Relaxed structures: Pnma TlAgTe(001) on F-43m InP(111)A

3 cells of TlAgTe(001) on 8 of InP(111)A, with [100] along [10-1]; the film is strained by −1.4% and −4.6% in the plane and +4.3% along its normal. The learned potential PET-MAD placed the film on the substrate, for up to three pairs of terminations. DFT then relaxed up to 6 Å on each side of the interface, with the rest of the substrate held and the rest of the film rigid, and the same atoms of each slab alone.

The interface (36 Ag, 56 In, 56 P, 36 Te and 36 Tl atoms), relaxed in r2SCAN+rVV10:
220
Lattice="8.3241 0 0 0 14.4177 0 0 0 61.44" pbc="T T F"
P 4.209 2.432 6.927
P 8.28 2.431 6.924
P 6.242 5.951 6.923
P 0.047 9.64 6.927
P 4.118 9.639 6.924
P 2.08 13.16 6.923
In 0.385 0.223 8.025
In 3.786 0.215 8.017
In 2.081 3.165 8.023
In 6.245 3.604 7.999
In 4.547 7.432 8.025
In 7.949 7.424 8.017
In 6.243 10.374 8.023
In 2.083 10.813 7.999
P 2.083 3.626 10.534
P 0.02 7.197 10.533
P 4.144 7.197 10.535
P 6.245 10.835 10.534
P 4.182 14.406 10.533
P 8.306 14.406 10.535
P 6.245 3.603 10.561
P 2.083 10.812 10.561
In 2.082 1.201 11.4
In 6.243 1.217 11.384
In 4.178 4.798 11.384
In 8.311 4.798 11.384
In 2.081 8.426 11.384
In 6.244 8.41 11.4
In 0.016 12.007 11.384
In 4.149 12.007 11.384
P 2.081 1.202 13.94
P 6.243 1.202 13.94
P 0 4.806 13.94
P 4.162 4.806 13.94
P 2.081 8.41 13.94
P 6.243 8.41 13.94
P 0 12.015 13.94
P 4.162 12.015 13.94
In 0 2.403 14.79
In 4.162 2.403 14.79
In 2.081 6.007 14.79
In 6.243 6.007 14.79
In 0 9.612 14.79
In 4.162 9.612 14.79
In 2.081 13.216 14.79
In 6.243 13.216 14.79
P 0 2.403 17.338
P 4.162 2.403 17.338
P 2.081 6.007 17.338
P 6.243 6.007 17.338
P 0 9.612 17.338
P 4.162 9.612 17.338
P 2.081 13.216 17.338
P 6.243 13.216 17.338
In 0 0 18.188
In 4.162 0 18.188
In 2.081 3.604 18.188
In 6.243 3.604 18.188
In 0 7.209 18.188
In 4.162 7.209 18.188
In 2.081 10.813 18.188
In 6.243 10.813 18.188
P 0 0 20.737
P 4.162 0 20.737
P 2.081 3.604 20.737
P 6.243 3.604 20.737
P 0 7.209 20.737
P 4.162 7.209 20.737
P 2.081 10.813 20.737
P 6.243 10.813 20.737
In 2.081 1.202 21.586
In 6.243 1.202 21.586
In 0 4.806 21.586
In 4.162 4.806 21.586
In 2.081 8.41 21.586
In 6.243 8.41 21.586
In 0 12.015 21.586
In 4.162 12.015 21.586
P 2.081 1.202 24.135
P 6.243 1.202 24.135
P 0 4.806 24.135
P 4.162 4.806 24.135
P 2.081 8.41 24.135
P 6.243 8.41 24.135
P 0 12.015 24.135
P 4.162 12.015 24.135
In 4.167 9.615 24.917
In 8.32 9.617 24.928
In 2.089 6.003 24.955
In 6.222 6.01 25.042
In 2.087 13.218 24.961
In 6.231 13.216 24.978
In 0.005 2.403 25.06
In 4.17 2.392 25.05
P 4.123 9.59 27.443
P 2.093 5.97 27.511
P 0.013 9.626 27.472
P 6.213 13.166 27.511
P 2.116 13.277 27.492
P 4.318 2.407 27.626
P 0 2.452 27.649
P 6.087 6.022 27.638
In 8.272 7.182 28.056
In 2.11 10.88 28.237
In 6.188 10.707 28.314
In 8.311 14.389 28.348
In 2.202 3.558 28.41
In 4.2 0.003 28.501
In 4.014 7.308 28.572
In 6.281 3.683 28.829
Tl 7.19 11.746 30.758
Tl 0.579 6.623 30.938
P 8.208 14.063 30.857
P 3.664 8.207 30.997
Te 2.088 10.198 30.987
Tl 0.001 2.485 31.131
Ag 5.83 0.09 31.218
Te 2.887 4.342 31.182
Te 3.162 14.257 31.199
Ag 5.811 9.354 31.307
Ag 5.798 4.357 31.413
Ag 3.377 11.955 32.831
Ag 3.078 2.088 32.878
Te 6.491 6.699 32.923
Ag 3.111 6.827 32.972
Te 6.088 2.118 33.395
Te 6.144 11.325 33.481
Tl 0.449 9.189 33.795
Tl 0.411 13.941 33.789
Tl 0.438 4.272 33.911
Tl 4.67 14.044 34.932
Tl 4.693 4.488 34.98
Tl 4.668 8.91 34.96
Te 2.046 6.718 35.537
Te 2.292 11.531 35.496
Te 2.208 1.944 35.563
Ag 7.393 6.676 35.621
Ag 7.559 1.846 35.75
Ag 7.719 11.489 35.829
Ag 1.911 4.344 37.116
Ag 1.911 9.15 37.116
Ag 1.911 13.956 37.116
Te 7.262 4.268 37.248
Te 7.262 9.073 37.248
Te 7.262 13.879 37.248
Tl 4.756 1.902 37.873
Tl 4.756 6.708 37.873
Tl 4.756 11.514 37.873
Tl 0.596 1.895 39.043
Tl 0.596 6.7 39.043
Tl 0.596 11.506 39.043
Te 3.101 4.266 39.671
Te 3.101 9.072 39.671
Te 3.101 13.878 39.671
Ag 6.077 4.34 39.805
Ag 6.077 9.146 39.805
Ag 6.077 13.951 39.805
Ag 3.305 1.86 41.198
Ag 3.305 6.666 41.198
Ag 3.305 11.472 41.198
Te 6.289 1.935 41.331
Te 6.289 6.741 41.331
Te 6.289 11.547 41.331
Tl 0.469 4.303 41.957
Tl 0.469 9.109 41.957
Tl 0.469 13.915 41.957
Tl 4.623 4.311 43.13
Tl 4.623 9.117 43.13
Tl 4.623 13.923 43.13
Te 2.128 1.936 43.757
Te 2.128 6.742 43.757
Te 2.128 11.548 43.757
Ag 7.466 1.857 43.887
Ag 7.466 6.663 43.887
Ag 7.466 11.469 43.887
Ag 1.911 4.344 45.284
Ag 1.911 9.15 45.284
Ag 1.911 13.956 45.284
Te 7.262 4.268 45.416
Te 7.262 9.073 45.416
Te 7.262 13.879 45.416
Tl 4.756 1.902 46.04
Tl 4.756 6.708 46.04
Tl 4.756 11.514 46.04
Tl 0.596 1.895 47.21
Tl 0.596 6.7 47.21
Tl 0.596 11.506 47.21
Te 3.101 4.266 47.838
Te 3.101 9.072 47.838
Te 3.101 13.878 47.838
Ag 6.077 4.34 47.972
Ag 6.077 9.146 47.972
Ag 6.077 13.951 47.972
Ag 3.217 1.866 49.431
Ag 3.217 6.672 49.431
Ag 3.217 11.478 49.431
Te 6.341 1.922 49.542
Te 6.341 6.728 49.542
Te 6.341 11.534 49.542
Tl 0.398 4.313 49.897
Tl 0.398 9.119 49.897
Tl 0.398 13.925 49.897
Tl 4.565 4.301 51.213
Tl 4.565 9.107 51.213
Tl 4.565 13.913 51.213
Te 2.254 1.905 52.126
Te 2.254 6.711 52.126
Te 2.254 11.517 52.126
Ag 7.438 1.911 52.235
Ag 7.438 6.717 52.235
Ag 7.438 11.523 52.235
Ag 0.944 4.307 52.761
Ag 0.944 9.113 52.761
Ag 0.944 13.919 52.761
Te 6.672 4.32 53.748
Te 6.672 9.126 53.748
Te 6.672 13.932 53.748
Tl 4.645 1.912 54.577
Tl 4.645 6.718 54.577
Tl 4.645 11.524 54.577

The strained slab of Pnma TlAgTe(001) alone (36 Ag, 36 Te and 36 Tl atoms), relaxed in r2SCAN+rVV10:
108
Lattice="8.3241 0 0 0 14.4177 0 0 0 38.4" pbc="T T F"
Tl 0.457 1.897 7.223
Tl 0.458 6.704 7.227
Tl 0.455 11.511 7.226
Te 2.523 4.301 7.962
Te 2.523 9.108 7.961
Te 2.521 13.913 7.962
Ag 5.057 4.292 9.008
Ag 5.059 9.095 9.007
Ag 5.055 13.903 9.008
Ag 3.198 1.894 9.508
Ag 3.197 6.702 9.504
Ag 3.2 11.506 9.507
Te 6.373 1.889 9.632
Te 6.376 6.695 9.631
Te 6.373 11.502 9.632
Tl 0.39 4.287 10.501
Tl 0.39 9.095 10.5
Tl 0.389 13.9 10.502
Tl 4.532 4.302 11.856
Tl 4.533 9.108 11.855
Tl 4.532 13.914 11.856
Te 2.132 1.907 12.21
Te 2.133 6.713 12.21
Te 2.133 11.518 12.21
Ag 7.287 1.851 12.308
Ag 7.293 6.658 12.307
Ag 7.289 11.463 12.308
Ag 1.896 4.327 13.774
Ag 1.896 9.133 13.774
Ag 1.896 13.938 13.774
Te 7.246 4.25 13.906
Te 7.246 9.056 13.906
Te 7.246 13.862 13.906
Tl 4.74 1.885 14.531
Tl 4.74 6.691 14.531
Tl 4.74 11.496 14.531
Tl 0.58 1.877 15.701
Tl 0.58 6.683 15.701
Tl 0.58 11.489 15.701
Te 3.085 4.248 16.329
Te 3.085 9.054 16.329
Te 3.085 13.86 16.329
Ag 6.061 4.322 16.463
Ag 6.061 9.128 16.463
Ag 6.061 13.934 16.463
Ag 3.29 1.843 17.856
Ag 3.29 6.649 17.856
Ag 3.29 11.454 17.856
Te 6.274 1.918 17.989
Te 6.274 6.724 17.989
Te 6.274 11.53 17.989
Tl 0.454 4.286 18.615
Tl 0.454 9.092 18.615
Tl 0.454 13.898 18.615
Tl 4.608 4.294 19.788
Tl 4.608 9.1 19.788
Tl 4.608 13.906 19.788
Te 2.113 1.919 20.415
Te 2.113 6.724 20.415
Te 2.113 11.53 20.415
Ag 7.451 1.84 20.545
Ag 7.451 6.646 20.545
Ag 7.451 11.451 20.545
Ag 1.896 4.327 21.942
Ag 1.896 9.133 21.942
Ag 1.896 13.938 21.942
Te 7.246 4.25 22.074
Te 7.246 9.056 22.074
Te 7.246 13.862 22.074
Tl 4.74 1.885 22.698
Tl 4.74 6.691 22.698
Tl 4.74 11.496 22.698
Tl 0.58 1.877 23.868
Tl 0.58 6.683 23.868
Tl 0.58 11.489 23.868
Te 3.085 4.248 24.496
Te 3.085 9.054 24.496
Te 3.085 13.86 24.496
Ag 6.061 4.322 24.631
Ag 6.061 9.128 24.631
Ag 6.061 13.934 24.631
Ag 3.202 1.849 26.089
Ag 3.202 6.655 26.089
Ag 3.202 11.461 26.089
Te 6.325 1.905 26.2
Te 6.325 6.711 26.2
Te 6.325 11.517 26.2
Tl 0.383 4.296 26.555
Tl 0.383 9.102 26.555
Tl 0.383 13.908 26.555
Tl 4.549 4.284 27.871
Tl 4.549 9.09 27.871
Tl 4.549 13.896 27.871
Te 2.239 1.888 28.784
Te 2.239 6.694 28.784
Te 2.239 11.5 28.784
Ag 7.423 1.894 28.893
Ag 7.423 6.7 28.893
Ag 7.423 11.506 28.893
Ag 0.929 4.29 29.419
Ag 0.929 9.095 29.419
Ag 0.929 13.901 29.419
Te 6.657 4.303 30.406
Te 6.657 9.109 30.406
Te 6.657 13.915 30.406
Tl 4.629 1.894 31.235
Tl 4.629 6.7 31.235
Tl 4.629 11.506 31.235

The interface (36 Ag, 56 In, 56 P, 36 Te and 36 Tl atoms), relaxed in r2SCAN+rVV10:
220
Lattice="8.3241 0 0 0 14.4177 0 0 0 60.48" pbc="T T F"
P 4.209 2.432 6.615
P 8.28 2.431 6.611
P 6.242 5.951 6.611
P 0.047 9.64 6.615
P 4.118 9.639 6.611
P 2.08 13.16 6.611
In 0.385 0.223 7.712
In 3.786 0.215 7.705
In 2.081 3.165 7.711
In 6.245 3.604 7.687
In 4.547 7.432 7.712
In 7.949 7.424 7.705
In 6.243 10.374 7.711
In 2.083 10.813 7.687
P 2.083 3.626 10.222
P 6.245 3.603 10.249
P 0.02 7.197 10.221
P 4.144 7.197 10.222
P 2.083 10.812 10.249
P 6.245 10.835 10.222
P 4.182 14.406 10.221
P 8.306 14.406 10.222
In 2.082 1.201 11.087
In 6.243 1.217 11.072
In 4.178 4.798 11.072
In 8.311 4.798 11.072
In 2.081 8.426 11.072
In 6.244 8.41 11.087
In 0.016 12.007 11.072
In 4.149 12.007 11.072
P 2.081 1.202 13.628
P 6.243 1.202 13.628
P 0 4.806 13.628
P 4.162 4.806 13.628
P 2.081 8.41 13.628
P 6.243 8.41 13.628
P 0 12.015 13.628
P 4.162 12.015 13.628
In 0 2.403 14.477
In 4.162 2.403 14.477
In 2.081 6.007 14.477
In 6.243 6.007 14.477
In 0 9.612 14.477
In 4.162 9.612 14.477
In 2.081 13.216 14.477
In 6.243 13.216 14.477
P 0 2.403 17.026
P 4.162 2.403 17.026
P 2.081 6.007 17.026
P 6.243 6.007 17.026
P 0 9.612 17.026
P 4.162 9.612 17.026
P 2.081 13.216 17.026
P 6.243 13.216 17.026
In 0 0 17.876
In 4.162 0 17.876
In 2.081 3.604 17.876
In 6.243 3.604 17.876
In 0 7.209 17.876
In 4.162 7.209 17.876
In 2.081 10.813 17.876
In 6.243 10.813 17.876
P 0 0 20.424
P 4.162 0 20.424
P 2.081 3.604 20.424
P 6.243 3.604 20.424
P 0 7.209 20.424
P 4.162 7.209 20.424
P 2.081 10.813 20.424
P 6.243 10.813 20.424
In 2.081 1.202 21.274
In 6.243 1.202 21.274
In 0 4.806 21.274
In 4.162 4.806 21.274
In 2.081 8.41 21.274
In 6.243 8.41 21.274
In 0 12.015 21.274
In 4.162 12.015 21.274
P 2.081 1.202 23.823
P 6.243 1.202 23.823
P 0 4.806 23.823
P 4.162 4.806 23.823
P 2.081 8.41 23.823
P 6.243 8.41 23.823
P 0 12.015 23.823
P 4.162 12.015 23.823
In 8.317 2.404 24.647
In 2.074 13.214 24.551
In 4.17 2.407 24.673
In 2.077 6.003 24.692
In 6.25 5.998 24.706
In 4.164 9.611 24.743
In 8.321 9.615 24.702
In 6.239 13.213 24.673
P 1.98 13.143 27.053
P 8.305 2.334 27.19
P 6.213 13.127 27.231
P 4.206 2.397 27.259
P 2.021 5.985 27.252
P 6.23 5.952 27.256
P 4.209 9.591 27.34
P 8.267 9.649 27.259
In 4.072 14.328 27.706
In 2.054 3.554 27.976
In 8.301 14.361 28.048
In 4.111 7.152 28.137
In 8.27 7.25 28.147
In 2.082 10.772 28.07
In 6.318 3.558 28.232
In 6.257 10.784 28.442
P 0.128 13.656 30.479
P 4.649 7.122 30.617
Te 1.344 8.029 30.617
Te 2.404 12.621 30.565
Tl 4.766 4.509 30.741
Ag 7.004 7.643 30.738
Te 1.867 2.988 30.774
Ag 7.362 3.129 30.822
Ag 6.68 11.902 30.84
Tl 4.665 0.75 31.342
Tl 4.473 9.967 31.488
Tl 0.317 10.389 32.519
Tl 0.318 5.613 32.63
Tl 0.073 0.829 32.879
Ag 3.549 7.126 32.856
Ag 3.102 3.113 33.352
Te 6.006 3.317 33.367
Ag 3.012 12.691 33.361
Te 5.927 12.864 33.378
Te 6.379 8.196 33.606
Te 2.765 0.717 34.886
Ag 5.696 0.867 34.9
Te 2.747 5.489 34.905
Ag 5.689 5.768 34.852
Te 2.708 10.3 34.876
Ag 5.593 10.525 34.961
Tl 0.3 3.159 35.628
Tl 0.3 12.704 35.572
Tl 0.468 7.988 35.703
Tl 4.454 3.196 36.767
Tl 4.454 8.002 36.767
Tl 4.454 12.808 36.767
Te 6.959 0.761 37.395
Te 6.959 5.567 37.395
Te 6.959 10.373 37.395
Ag 1.611 0.835 37.529
Ag 1.611 5.641 37.529
Ag 1.611 10.447 37.529
Ag 7.163 3.161 38.922
Ag 7.163 7.967 38.922
Ag 7.163 12.773 38.922
Te 1.823 3.236 39.055
Te 1.823 8.042 39.055
Te 1.823 12.848 39.055
Tl 4.327 0.799 39.681
Tl 4.327 5.605 39.681
Tl 4.327 10.411 39.681
Tl 0.157 0.807 40.854
Tl 0.157 5.613 40.854
Tl 0.157 10.419 40.854
Te 5.987 3.237 41.481
Te 5.987 8.043 41.481
Te 5.987 12.849 41.481
Ag 3 3.159 41.611
Ag 3 7.964 41.611
Ag 3 12.77 41.611
Ag 5.77 0.84 43.008
Ag 5.77 5.646 43.008
Ag 5.77 10.451 43.008
Te 2.796 0.763 43.14
Te 2.796 5.569 43.14
Te 2.796 10.375 43.14
Tl 0.29 3.204 43.764
Tl 0.29 8.009 43.764
Tl 0.29 12.815 43.764
Tl 4.454 3.196 44.934
Tl 4.454 8.002 44.934
Tl 4.454 12.808 44.934
Te 6.959 0.761 45.562
Te 6.959 5.567 45.562
Te 6.959 10.373 45.562
Ag 1.611 0.835 45.696
Ag 1.611 5.641 45.696
Ag 1.611 10.447 45.696
Ag 7.163 3.161 47.09
Ag 7.163 7.967 47.09
Ag 7.163 12.773 47.09
Te 1.823 3.236 47.222
Te 1.823 8.042 47.222
Te 1.823 12.848 47.222
Tl 4.327 0.799 47.849
Tl 4.327 5.605 47.849
Tl 4.327 10.411 47.849
Tl 0.194 0.807 48.97
Tl 0.194 5.612 48.97
Tl 0.194 10.418 48.97
Te 5.901 3.218 49.601
Te 5.901 8.024 49.601
Te 5.901 12.83 49.601
Ag 2.895 3.184 49.837
Ag 2.895 7.99 49.837
Ag 2.895 12.796 49.837
Ag 5.911 0.822 51.243
Ag 5.911 5.627 51.243
Ag 5.911 10.433 51.243
Te 2.955 0.788 51.338
Te 2.955 5.594 51.338
Te 2.955 10.4 51.338
Tl 0.026 3.213 51.709
Tl 0.026 8.019 51.709
Tl 0.026 12.825 51.709
Ag 1.002 0.816 53.131
Ag 1.002 5.622 53.131
Ag 1.002 10.427 53.131
Tl 4.55 3.19 53.528
Tl 4.55 7.996 53.528
Tl 4.55 12.802 53.528
Te 6.799 0.791 53.905
Te 6.799 5.597 53.905
Te 6.799 10.403 53.905

The strained slab of Pnma TlAgTe(001) alone (36 Ag, 36 Te and 36 Tl atoms), relaxed in r2SCAN+rVV10:
108
Lattice="8.3241 0 0 0 14.4177 0 0 0 38.4" pbc="T T F"
Te 2.273 0.237 7.615
Te 2.272 5.043 7.615
Te 2.273 9.849 7.614
Tl 4.525 2.641 8.04
Tl 4.525 7.446 8.041
Tl 4.525 12.252 8.041
Ag 8.069 0.229 8.391
Ag 8.068 5.033 8.391
Ag 8.07 9.84 8.393
Tl 0.745 2.632 9.758
Tl 0.745 7.437 9.756
Tl 0.745 12.245 9.757
Te 6.114 0.237 10.188
Te 6.114 5.043 10.188
Te 6.114 9.849 10.187
Ag 3.16 0.221 10.253
Ag 3.16 5.027 10.253
Ag 3.159 9.833 10.253
Ag 6.21 2.643 11.678
Ag 6.21 7.45 11.678
Ag 6.21 12.255 11.678
Te 3.168 2.626 11.901
Te 3.167 7.432 11.901
Te 3.168 12.237 11.901
Tl 0.568 0.225 12.501
Tl 0.568 5.031 12.501
Tl 0.568 9.837 12.5
Tl 4.76 0.229 13.657
Tl 4.76 5.034 13.657
Tl 4.76 9.84 13.657
Te 7.265 2.6 14.285
Te 7.265 7.406 14.285
Te 7.265 12.211 14.285
Ag 1.917 2.673 14.419
Ag 1.917 7.479 14.419
Ag 1.917 12.285 14.419
Ag 7.47 0.194 15.813
Ag 7.47 5 15.813
Ag 7.47 9.806 15.813
Te 2.13 0.269 15.945
Te 2.13 5.075 15.945
Te 2.13 9.881 15.945
Tl 4.634 2.637 16.572
Tl 4.634 7.443 16.572
Tl 4.634 12.249 16.572
Tl 0.464 2.645 17.744
Tl 0.464 7.451 17.744
Tl 0.464 12.257 17.744
Te 6.293 0.27 18.372
Te 6.293 5.075 18.372
Te 6.293 9.881 18.372
Ag 3.307 0.191 18.501
Ag 3.307 4.997 18.501
Ag 3.307 9.803 18.501
Ag 6.076 2.678 19.898
Ag 6.076 7.484 19.898
Ag 6.076 12.29 19.898
Te 3.102 2.601 20.03
Te 3.102 7.407 20.03
Te 3.102 12.213 20.03
Tl 0.597 0.236 20.654
Tl 0.597 5.042 20.654
Tl 0.597 9.848 20.654
Tl 4.76 0.229 21.825
Tl 4.76 5.034 21.825
Tl 4.76 9.84 21.825
Te 7.265 2.6 22.453
Te 7.265 7.406 22.453
Te 7.265 12.211 22.453
Ag 1.917 2.673 22.587
Ag 1.917 7.479 22.587
Ag 1.917 12.285 22.587
Ag 7.47 0.194 23.98
Ag 7.47 5 23.98
Ag 7.47 9.806 23.98
Te 2.13 0.269 24.113
Te 2.13 5.075 24.113
Te 2.13 9.881 24.113
Tl 4.634 2.637 24.739
Tl 4.634 7.443 24.739
Tl 4.634 12.249 24.739
Tl 0.5 2.645 25.861
Tl 0.5 7.451 25.861
Tl 0.5 12.257 25.861
Te 6.207 0.25 26.491
Te 6.207 5.056 26.491
Te 6.207 9.862 26.491
Ag 3.202 0.217 26.727
Ag 3.202 5.023 26.727
Ag 3.202 9.829 26.727
Ag 6.217 2.66 28.133
Ag 6.217 7.466 28.133
Ag 6.217 12.271 28.133
Te 3.262 2.627 28.228
Te 3.262 7.433 28.228
Te 3.262 12.239 28.228
Tl 0.333 0.245 28.599
Tl 0.333 5.051 28.599
Tl 0.333 9.857 28.599
Ag 1.309 2.654 30.021
Ag 1.309 7.46 30.021
Ag 1.309 12.266 30.021
Tl 4.856 0.222 30.418
Tl 4.856 5.028 30.418
Tl 4.856 9.834 30.418
Te 7.106 2.63 30.796
Te 7.106 7.436 30.796
Te 7.106 12.242 30.796

The interface (36 Ag, 56 In, 56 P, 36 Te and 36 Tl atoms), relaxed in r2SCAN+rVV10:
220
Lattice="8.3241 0 0 0 14.4177 0 0 0 61.44" pbc="T T F"
In 2.091 1.187 6.971
In 6.253 8.396 6.971
P 2.079 6.005 8.049
P 6.241 13.214 8.049
P 0.12 2.329 8.258
P 4.055 2.339 8.266
P 6.247 6.134 8.27
P 4.282 9.538 8.258
P 8.217 9.548 8.266
P 2.084 13.343 8.27
In 6.249 3.601 8.782
In 2.087 10.81 8.782
In 2.083 3.769 9.192
In 0.148 7.127 9.197
In 4.015 7.119 9.193
In 6.245 10.978 9.192
In 4.31 14.336 9.197
In 8.177 14.328 9.193
P 6.243 3.603 11.477
P 2.081 10.812 11.477
P 2.084 3.61 11.722
P 0.004 7.207 11.723
P 4.159 7.205 11.721
P 6.246 10.818 11.722
P 4.166 14.416 11.723
P 8.321 14.414 11.721
In 2.081 1.202 12.49
In 6.243 1.202 12.49
In 0 4.806 12.49
In 4.162 4.806 12.49
In 2.081 8.41 12.49
In 6.243 8.41 12.49
In 0 12.015 12.49
In 4.162 12.015 12.49
P 2.081 1.202 15.039
P 6.243 1.202 15.039
P 0 4.806 15.039
P 4.162 4.806 15.039
P 2.081 8.41 15.039
P 6.243 8.41 15.039
P 0 12.015 15.039
P 4.162 12.015 15.039
In 0 2.403 15.889
In 4.162 2.403 15.889
In 2.081 6.007 15.889
In 6.243 6.007 15.889
In 0 9.612 15.889
In 4.162 9.612 15.889
In 2.081 13.216 15.889
In 6.243 13.216 15.889
P 0 2.403 18.437
P 4.162 2.403 18.437
P 2.081 6.007 18.437
P 6.243 6.007 18.437
P 0 9.612 18.437
P 4.162 9.612 18.437
P 2.081 13.216 18.437
P 6.243 13.216 18.437
In 0 0 19.287
In 4.162 0 19.287
In 2.081 3.604 19.287
In 6.243 3.604 19.287
In 0 7.209 19.287
In 4.162 7.209 19.287
In 2.081 10.813 19.287
In 6.243 10.813 19.287
P 0 0 21.836
P 4.162 0 21.836
P 2.081 3.604 21.836
P 6.243 3.604 21.836
P 0 7.209 21.836
P 4.162 7.209 21.836
P 2.081 10.813 21.836
P 6.243 10.813 21.836
In 2.081 1.202 22.685
In 6.243 1.202 22.685
In 0 4.806 22.685
In 4.162 4.806 22.685
In 2.081 8.41 22.685
In 6.243 8.41 22.685
In 0 12.015 22.685
In 4.162 12.015 22.685
P 2.078 1.154 25.227
P 4.192 4.81 25.235
P 6.224 8.354 25.233
P 2.046 8.475 25.215
P 4.216 11.998 25.229
P 8.247 12.048 25.239
P 6.258 1.215 25.251
P 0.034 4.801 25.252
In 4.143 2.389 26.037
In 2.121 6.066 26.028
In 8.249 9.643 26.03
In 2.091 13.129 26.024
In 0.034 2.387 26.123
In 4.167 9.592 26.085
In 6.274 5.976 26.161
In 6.21 13.275 26.231
P 2.452 6.271 28.517
P 1.94 13.074 28.515
P 4.137 2.43 28.612
P 4.226 9.219 28.601
P 0.121 2.323 28.684
P 8.274 9.6 28.691
P 6.087 6.114 28.884
In 0.136 7.041 28.921
P 6.226 13.352 28.853
In 6.355 3.6 28.959
In 6.003 10.879 29.003
In 2.071 3.866 29.17
In 2.267 10.685 29.153
Ag 0.05 14.378 29.32
In 3.921 14.367 29.298
Tl 4.126 7.316 31.097
Ag 7.238 5.465 31.201
Ag 7.598 9.732 31.19
Te 2.23 0.389 31.674
Te 1.652 4.886 31.81
Te 2.033 9.873 31.883
Tl 4.674 2.561 32.091
Tl 4.634 12.316 32.116
Tl 0.611 12.454 33.311
Tl 0.533 2.463 33.527
Tl 0.508 7.442 33.567
Te 6.36 9.832 33.643
Te 6.31 0.214 33.815
Te 6.18 5.119 33.766
Ag 3.355 5.034 34.017
Ag 3.443 0.238 34.168
Ag 3.574 9.799 34.197
Ag 6.158 2.667 35.352
Ag 6.111 7.493 35.38
Ag 6.167 12.211 35.352
Te 3.156 2.665 35.632
Te 3.14 7.404 35.614
Te 3.127 12.232 35.61
Tl 0.604 0.226 36.213
Tl 0.573 5.003 36.173
Tl 0.619 9.888 36.16
Tl 4.759 0.238 37.347
Tl 4.759 5.044 37.347
Tl 4.759 9.85 37.347
Te 7.264 2.609 37.975
Te 7.264 7.415 37.975
Te 7.264 12.221 37.975
Ag 1.916 2.683 38.109
Ag 1.916 7.489 38.109
Ag 1.916 12.295 38.109
Ag 7.468 0.204 39.503
Ag 7.468 5.01 39.503
Ag 7.468 9.815 39.503
Te 2.128 0.279 39.635
Te 2.128 5.085 39.635
Te 2.128 9.89 39.635
Tl 4.632 2.647 40.261
Tl 4.632 7.453 40.261
Tl 4.632 12.259 40.261
Tl 0.462 2.655 41.434
Tl 0.462 7.461 41.434
Tl 0.462 12.267 41.434
Te 6.292 0.279 42.061
Te 6.292 5.085 42.061
Te 6.292 9.891 42.061
Ag 3.305 0.201 42.191
Ag 3.305 5.006 42.191
Ag 3.305 9.812 42.191
Ag 6.075 2.688 43.588
Ag 6.075 7.494 43.588
Ag 6.075 12.299 43.588
Te 3.101 2.611 43.72
Te 3.101 7.417 43.72
Te 3.101 12.223 43.72
Tl 0.595 0.246 44.344
Tl 0.595 5.051 44.344
Tl 0.595 9.857 44.344
Tl 4.759 0.238 45.515
Tl 4.759 5.044 45.515
Tl 4.759 9.85 45.515
Te 7.264 2.609 46.142
Te 7.264 7.415 46.142
Te 7.264 12.221 46.142
Ag 1.916 2.683 46.277
Ag 1.916 7.489 46.277
Ag 1.916 12.295 46.277
Ag 7.468 0.204 47.67
Ag 7.468 5.01 47.67
Ag 7.468 9.815 47.67
Te 2.128 0.279 47.803
Te 2.128 5.085 47.803
Te 2.128 9.89 47.803
Tl 4.632 2.647 48.429
Tl 4.632 7.453 48.429
Tl 4.632 12.259 48.429
Tl 0.499 2.655 49.55
Tl 0.499 7.46 49.55
Tl 0.499 12.266 49.55
Te 6.206 0.26 50.181
Te 6.206 5.066 50.181
Te 6.206 9.872 50.181
Ag 3.2 0.227 50.417
Ag 3.2 5.032 50.417
Ag 3.2 9.838 50.417
Ag 6.216 2.67 51.823
Ag 6.216 7.475 51.823
Ag 6.216 12.281 51.823
Te 3.26 2.636 51.918
Te 3.26 7.443 51.918
Te 3.26 12.248 51.918
Tl 0.332 0.255 52.289
Tl 0.332 5.061 52.289
Tl 0.332 9.867 52.289
Ag 1.307 2.664 53.711
Ag 1.307 7.47 53.711
Ag 1.307 12.275 53.711
Tl 4.855 0.232 54.108
Tl 4.855 5.038 54.108
Tl 4.855 9.844 54.108
Te 7.104 2.639 54.486
Te 7.104 7.446 54.486
Te 7.104 12.251 54.486
